Relaxed surfaces of TaIr7 (P-6m2)

Miller indices refer to the conventional cell with roughly a = 5.5 Å, c = 22.4 Å. A slab's termination, or an adsorbate's site, needn't be the most stable one. Unless it was free, the lattice is the bulk crystal's, which may come from another functional.

A (0001) slab with Ir20 beyond the crystal's formula (Ir69Ta7), relaxed in r2SCAN:
76
Lattice="5.4796 0 0 -2.7398 4.7455 0 0 0 55.1833" pbc="T T F"
Ir 1.384 0.799 7.608
Ir 4.095 0.799 7.608
Ir 2.74 3.147 7.608
Ir 0 3.164 7.604
Ta 2.74 1.582 9.72
Ir 0 1.582 9.783
Ir -1.37 3.955 9.783
Ir 1.37 3.955 9.783
Ir 0 0 11.997
Ir -1.369 2.373 11.985
Ir 1.369 2.373 11.985
Ir 0 4.744 11.985
Ir 1.367 0.789 14.2
Ir 4.112 0.789 14.2
Ir 2.74 3.167 14.2
Ir 0 3.164 14.25
Ir 0 1.589 16.421
Ir 2.74 1.582 16.431
Ir -1.364 3.951 16.421
Ir 1.364 3.951 16.421
Ir 1.368 0.79 18.647
Ir 4.111 0.79 18.647
Ir 0 3.164 18.595
Ir 2.74 3.165 18.647
Ir 0 0 20.798
Ir 2.74 0 20.87
Ir -1.37 2.373 20.87
Ir 1.37 2.373 20.87
Ir 0 1.581 23.092
Ta 2.74 1.582 23.1
Ir -1.371 3.955 23.092
Ir 1.371 3.955 23.092
Ir 1.362 0.786 25.333
Ir 4.118 0.786 25.333
Ir 2.74 3.173 25.333
Ta 0 3.164 25.385
Ta 0 0 27.592
Ir 2.74 0.036 27.592
Ir 1.401 2.355 27.592
Ir 4.079 2.355 27.592
Ta 0 3.164 29.799
Ir 1.362 0.786 29.85
Ir 4.118 0.786 29.85
Ir 2.74 3.173 29.85
Ir 0 1.581 32.092
Ta 2.74 1.582 32.084
Ir -1.371 3.955 32.092
Ir 1.371 3.955 32.092
Ir 2.74 0 34.313
Ir -1.37 2.373 34.313
Ir 1.37 2.373 34.313
Ir 0 0 34.385
Ir 1.368 0.79 36.536
Ir 4.111 0.79 36.536
Ir 2.74 3.165 36.536
Ir 0 3.164 36.589
Ir 0 1.589 38.762
Ir 2.74 1.582 38.753
Ir -1.364 3.951 38.762
Ir 1.364 3.951 38.762
Ir 0 3.164 40.933
Ir 1.367 0.789 40.984
Ir 4.112 0.789 40.984
Ir 2.74 3.167 40.984
Ir 0 0 43.186
Ir -1.369 2.373 43.198
Ir 1.369 2.373 43.198
Ir 0 4.744 43.198
Ir 0 1.582 45.4
Ir -1.37 3.955 45.4
Ir 1.37 3.955 45.4
Ta 2.74 1.582 45.463
Ir 1.384 0.799 47.575
Ir 4.095 0.799 47.575
Ir 2.74 3.147 47.575
Ir 0 3.164 47.579

A (0001) slab with Ir4 beyond the crystal's formula (Ir46Ta6), relaxed in r2SCAN:
52
Lattice="5.4796 0 0 -2.7398 4.7455 0 0 0 41.7666" pbc="T T F"
Ir 1.344 0.776 7.548
Ir 4.136 0.776 7.548
Ir 2.74 3.194 7.548
Ir 0 3.164 7.566
Ta 0 0 9.682
Ir 2.74 0.016 9.738
Ir 1.383 2.365 9.738
Ir 4.096 2.365 9.738
Ir 1.367 0.789 11.964
Ir 4.113 0.789 11.964
Ta 0 3.164 11.959
Ir 2.74 3.167 11.964
Ir 0 1.577 14.213
Ta 2.74 1.582 14.215
Ir -1.374 3.957 14.213
Ir 1.374 3.957 14.213
Ir -1.369 2.373 16.436
Ir 1.369 2.373 16.436
Ir 0 4.744 16.436
Ir 0 0 16.509
Ir 1.367 0.789 18.661
Ir 4.112 0.789 18.661
Ir 0 3.164 18.713
Ir 2.74 3.167 18.661
Ir 0 1.588 20.883
Ir 2.74 1.582 20.883
Ir -1.364 3.951 20.883
Ir 1.364 3.951 20.883
Ir 1.367 0.789 23.106
Ir 4.112 0.789 23.106
Ir 0 3.164 23.054
Ir 2.74 3.167 23.106
Ir 0 0 25.257
Ir -1.369 2.373 25.33
Ir 1.369 2.373 25.33
Ir 0 4.744 25.33
Ir 0 1.577 27.554
Ta 2.74 1.582 27.552
Ir -1.374 3.957 27.554
Ir 1.374 3.957 27.554
Ir 1.367 0.789 29.803
Ir 4.113 0.789 29.803
Ta 0 3.164 29.807
Ir 2.74 3.167 29.803
Ir 2.74 0.016 32.028
Ir 1.383 2.365 32.028
Ir 4.096 2.365 32.028
Ta 0 0 32.084
Ir 1.344 0.776 34.219
Ir 4.136 0.776 34.219
Ir 0 3.164 34.201
Ir 2.74 3.194 34.219

A (0001) slab with Ir3Ta beyond the crystal's formula (Ir52Ta8), relaxed in r2SCAN:
60
Lattice="5.4796 0 0 -2.7398 4.7455 0 0 0 46.25" pbc="T T F"
Ir 2.74 1.582 7.463
Ir 0 1.605 7.557
Ir -1.35 3.943 7.557
Ir 1.35 3.943 7.557
Ir 1.368 0.79 9.7
Ir 4.111 0.79 9.7
Ir 2.74 3.166 9.7
Ta 0 3.164 9.762
Ta 0 0 11.922
Ir 2.74 0.039 11.961
Ir 1.404 2.353 11.961
Ir 4.076 2.353 11.961
Ir 1.363 0.787 14.215
Ir 4.117 0.787 14.215
Ta 0 3.164 14.167
Ir 2.74 3.172 14.215
Ta 2.74 1.582 16.44
Ir 0 1.58 16.461
Ir -1.372 3.956 16.461
Ir 1.372 3.956 16.461
Ir 0 0 18.746
Ir -1.369 2.373 18.68
Ir 1.369 2.373 18.68
Ir 0 4.745 18.68
Ir 1.366 0.789 20.901
Ir 4.113 0.789 20.901
Ir 2.74 3.168 20.901
Ir 0 3.164 20.952
Ir 0 1.588 23.125
Ir 2.74 1.582 23.125
Ir -1.364 3.951 23.125
Ir 1.364 3.951 23.125
Ir 1.366 0.789 25.349
Ir 4.113 0.789 25.349
Ir 0 3.164 25.298
Ir 2.74 3.168 25.349
Ir 0 0 27.504
Ir -1.369 2.373 27.57
Ir 1.369 2.373 27.57
Ir 0 4.745 27.57
Ir 0 1.58 29.79
Ta 2.74 1.582 29.81
Ir -1.372 3.956 29.79
Ir 1.372 3.956 29.79
Ir 1.363 0.787 32.035
Ir 4.117 0.787 32.035
Ir 2.74 3.172 32.035
Ta 0 3.164 32.083
Ta 0 0 34.328
Ir 2.74 0.039 34.289
Ir 1.404 2.353 34.289
Ir 4.076 2.353 34.289
Ir 1.368 0.79 36.55
Ir 4.111 0.79 36.55
Ta 0 3.164 36.488
Ir 2.74 3.166 36.55
Ir 0 1.605 38.693
Ir -1.35 3.943 38.693
Ir 1.35 3.943 38.693
Ir 2.74 1.582 38.787

A (0001) slab with Ir2Ta2 beyond the crystal's formula (Ir58Ta10), relaxed in r2SCAN:
68
Lattice="5.4796 0 0 -2.7398 4.7455 0 0 0 50.8311" pbc="T T F"
Ir 0 0 7.533
Ir 2.74 0.013 7.583
Ir 1.382 2.366 7.583
Ir 4.098 2.366 7.583
Ta 2.74 1.582 9.707
Ir 0 1.579 9.755
Ir -1.372 3.956 9.755
Ir 1.372 3.956 9.755
Ir 1.363 0.787 11.988
Ir 4.117 0.787 11.988
Ta 0 3.164 12.045
Ir 2.74 3.172 11.988
Ta 0 0 14.242
Ir 2.74 0.036 14.25
Ir 1.401 2.355 14.25
Ir 4.079 2.355 14.25
Ta 0 3.164 16.448
Ir 1.362 0.786 16.511
Ir 4.118 0.786 16.511
Ir 2.74 3.173 16.511
Ta 2.74 1.582 18.74
Ir 0 1.58 18.751
Ir -1.371 3.955 18.751
Ir 1.371 3.955 18.751
Ir 0 0 21.037
Ir -1.369 2.373 20.97
Ir 1.369 2.373 20.97
Ir 0 4.744 20.97
Ir 1.366 0.789 23.192
Ir 4.114 0.789 23.192
Ir 0 3.164 23.243
Ir 2.74 3.168 23.192
Ir 0 1.588 25.416
Ir 2.74 1.582 25.416
Ir -1.365 3.951 25.416
Ir 1.365 3.951 25.416
Ir 1.366 0.789 27.639
Ir 4.114 0.789 27.639
Ir 0 3.164 27.588
Ir 2.74 3.168 27.639
Ir 0 0 29.794
Ir -1.369 2.373 29.861
Ir 1.369 2.373 29.861
Ir 0 4.744 29.861
Ir 0 1.58 32.08
Ta 2.74 1.582 32.091
Ir -1.371 3.955 32.08
Ir 1.371 3.955 32.08
Ir 1.362 0.786 34.32
Ir 4.118 0.786 34.32
Ir 2.74 3.173 34.32
Ta 0 3.164 34.383
Ta 0 0 36.589
Ir 2.74 0.036 36.581
Ir 1.401 2.355 36.581
Ir 4.079 2.355 36.581
Ir 1.363 0.787 38.843
Ir 4.117 0.787 38.843
Ta 0 3.164 38.786
Ir 2.74 3.172 38.843
Ir 0 1.579 41.076
Ta 2.74 1.582 41.124
Ir -1.372 3.956 41.076
Ir 1.372 3.956 41.076
Ir 2.74 0.013 43.248
Ir 1.382 2.366 43.248
Ir 4.098 2.366 43.248
Ir 0 0 43.298

A (0001) slab with Ir6Ta2 beyond the crystal's formula (Ir90Ta14), relaxed in r2SCAN:
104
Lattice="5.4796 0 0 0 9.491 0 0 0 41.7666" pbc="T T F"
Ir 1.362 0.745 7.536
Ir 4.118 0.745 7.536
Ir 2.74 3.211 7.513
Ir 1.424 5.547 7.526
Ir 4.056 5.547 7.526
Ir 0 7.926 7.548
Ta 0 3.161 7.586
Ir 2.74 7.911 7.571
Ta 2.74 4.73 9.649
Ta 0 0.013 9.666
Ir 1.405 2.351 9.723
Ir 4.074 2.351 9.723
Ir 0 4.779 9.708
Ir 1.354 7.107 9.742
Ir 4.125 7.107 9.742
Ir 2.74 0.023 9.75
Ta 0 3.162 11.947
Ir 1.362 0.788 11.973
Ir 4.117 0.788 11.973
Ir 2.74 3.177 11.967
Ir 1.376 5.533 11.96
Ir 4.104 5.533 11.96
Ir 0 7.913 11.966
Ta 2.74 7.911 11.954
Ir 0 1.58 14.214
Ta 2.74 1.584 14.203
Ir 1.374 3.958 14.213
Ir 4.105 3.958 14.213
Ta 0 6.326 14.2
Ir 2.74 6.322 14.213
Ir 1.364 8.704 14.215
Ir 4.115 8.704 14.215
Ir 2.74 0 16.436
Ir 1.368 2.376 16.437
Ir 4.112 2.376 16.437
Ir 0 4.747 16.435
Ir 1.372 7.12 16.435
Ir 4.108 7.12 16.435
Ir 0 0.001 16.508
Ir 2.74 4.747 16.507
Ir 1.367 0.79 18.66
Ir 4.112 0.79 18.66
Ir 0 3.163 18.709
Ir 2.74 3.167 18.66
Ir 1.373 5.534 18.659
Ir 4.107 5.534 18.659
Ir 0 7.911 18.659
Ir 2.74 7.909 18.708
Ir 0 1.587 20.883
Ir 2.74 1.58 20.883
Ir 1.364 3.952 20.883
Ir 4.116 3.952 20.883
Ir 0 6.327 20.883
Ir 2.74 6.334 20.883
Ir 1.375 8.697 20.883
Ir 4.104 8.697 20.883
Ir 1.367 0.79 23.107
Ir 4.112 0.79 23.107
Ir 0 3.163 23.058
Ir 2.74 3.167 23.106
Ir 1.373 5.534 23.107
Ir 4.107 5.534 23.107
Ir 0 7.911 23.108
Ir 2.74 7.909 23.059
Ir 0 0.001 25.259
Ir 2.74 0 25.33
Ir 1.368 2.376 25.33
Ir 4.112 2.376 25.33
Ir 0 4.747 25.331
Ir 2.74 4.747 25.26
Ir 1.372 7.12 25.332
Ir 4.108 7.12 25.332
Ir 0 1.58 27.552
Ta 2.74 1.584 27.563
Ir 1.374 3.958 27.554
Ir 4.105 3.958 27.554
Ta 0 6.326 27.566
Ir 2.74 6.322 27.554
Ir 1.364 8.704 27.551
Ir 4.115 8.704 27.551
Ir 1.362 0.788 29.794
Ir 4.117 0.788 29.794
Ta 0 3.162 29.82
Ir 2.74 3.177 29.8
Ir 1.376 5.533 29.806
Ir 4.104 5.533 29.806
Ir 0 7.913 29.8
Ta 2.74 7.911 29.813
Ir 2.74 0.023 32.016
Ir 1.405 2.351 32.044
Ir 4.074 2.351 32.044
Ir 1.354 7.107 32.024
Ir 4.125 7.107 32.024
Ta 0 0.013 32.101
Ta 2.74 4.73 32.117
Ir 0 4.779 32.059
Ir 1.362 0.745 34.231
Ir 4.118 0.745 34.231
Ta 0 3.161 34.181
Ir 1.424 5.547 34.24
Ir 4.056 5.547 34.24
Ir 0 7.926 34.219
Ir 2.74 7.911 34.195
Ir 2.74 3.211 34.254

A (0001) slab with Ir12 beyond the crystal's formula (Ir40Ta4), relaxed in r2SCAN:
44
Lattice="5.4796 0 0 -2.7398 4.7455 0 0 0 37.2462" pbc="T T F"
Ir 0 0 7.469
Ir -1.355 2.381 7.555
Ir 1.355 2.381 7.555
Ir 0 4.728 7.555
Ir 1.362 0.786 9.713
Ir 4.117 0.786 9.713
Ta 0 3.164 9.708
Ir 2.74 3.173 9.713
Ta 2.74 1.582 11.91
Ir 0 1.577 11.962
Ir -1.374 3.957 11.962
Ir 1.374 3.957 11.962
Ir -1.366 2.375 14.178
Ir 1.366 2.375 14.178
Ir 0 4.741 14.178
Ir 0 0 14.253
Ir 1.368 0.79 16.403
Ir 4.112 0.79 16.403
Ir 0 3.164 16.447
Ir 2.74 3.166 16.403
Ir 0 1.589 18.623
Ir 2.74 1.582 18.623
Ir -1.364 3.951 18.623
Ir 1.364 3.951 18.623
Ir 1.368 0.79 20.843
Ir 4.112 0.79 20.843
Ir 0 3.164 20.799
Ir 2.74 3.166 20.843
Ir 0 0 22.993
Ir -1.366 2.375 23.068
Ir 1.366 2.375 23.068
Ir 0 4.741 23.068
Ir 0 1.577 25.284
Ta 2.74 1.582 25.336
Ir -1.374 3.957 25.284
Ir 1.374 3.957 25.284
Ir 1.362 0.786 27.533
Ir 4.117 0.786 27.533
Ta 0 3.164 27.539
Ir 2.74 3.173 27.533
Ir -1.355 2.381 29.692
Ir 1.355 2.381 29.692
Ir 0 4.728 29.692
Ir 0 0 29.777
